Relaxed point defects in SnGe7 (P-43m)

Each is one defect in a periodic cell, named by the atoms that it adds and removes. Nearby atoms may have rearranged, and its site needn't be the most stable one. Unless it was free, the lattice is the bulk crystal's, which may come from another functional.

One interstitial Mg atom (Ge56MgSn8), relaxed in r2SCAN with the lattice free:
65
Lattice="11.6412 0 0 0 11.681 0 0 0 11.6412" pbc="T T T"
Ge 7.341 1.51 1.518
Ge 4.341 4.348 1.518
Ge 1.55 7.379 1.527
Ge 7.324 7.374 1.496
Ge 4.358 10.166 1.496
Ge 10.132 10.16 1.527
Ge 1.588 1.438 1.565
Ge 10.094 4.421 1.565
Ge 8.742 0.005 2.917
Ge 0.02 2.929 2.94
Ge 5.841 2.929 2.912
Ge 2.94 5.854 2.917
Ge 0.02 8.77 2.919
Ge 5.841 8.77 2.911
Ge 8.692 5.918 2.966
Ge 2.989 11.622 2.966
Ge 4.35 1.523 4.327
Ge 10.141 1.51 4.317
Ge 1.541 4.348 4.317
Ge 7.332 4.336 4.327
Ge 4.339 7.365 4.315
Ge 10.163 7.374 4.335
Ge 1.519 10.166 4.335
Ge 7.343 10.174 4.315
Sn 0.02 0.016 5.818
Sn 5.841 -0.001 5.818
Ge 2.935 2.929 5.818
Ge 8.747 2.929 5.818
Sn 0.02 5.842 5.818
Sn 5.841 5.859 5.818
Ge 2.934 8.77 5.818
Ge 8.748 8.77 5.818
Ge 1.541 1.51 7.318
Ge 7.332 1.523 7.309
Ge 4.35 4.336 7.309
Ge 10.141 4.348 7.318
Ge 1.519 7.374 7.301
Ge 7.343 7.365 7.32
Ge 4.339 10.174 7.32
Ge 10.163 10.166 7.301
Ge 2.94 0.005 8.719
Ge 0.02 2.929 8.695
Ge 5.841 2.929 8.724
Ge 2.989 5.918 8.669
Ge 8.742 5.854 8.719
Ge 0.02 8.77 8.717
Ge 5.841 8.77 8.725
Ge 8.692 11.622 8.669
Ge 10.094 1.438 10.071
Ge 4.341 1.51 10.118
Ge 7.341 4.348 10.118
Ge 1.588 4.421 10.071
Ge 4.358 7.374 10.14
Ge 10.132 7.379 10.109
Ge 1.55 10.16 10.109
Ge 7.324 10.166 10.14
Sn 5.841 0.016 11.638
Mg 0.02 2.929 11.638
Ge 2.963 2.929 11.638
Ge 8.718 2.929 11.638
Sn 5.841 5.842 11.638
Sn 0.02 5.936 11.638
Ge 2.942 8.77 11.638
Ge 8.74 8.77 11.638
Sn 0.02 11.604 11.638
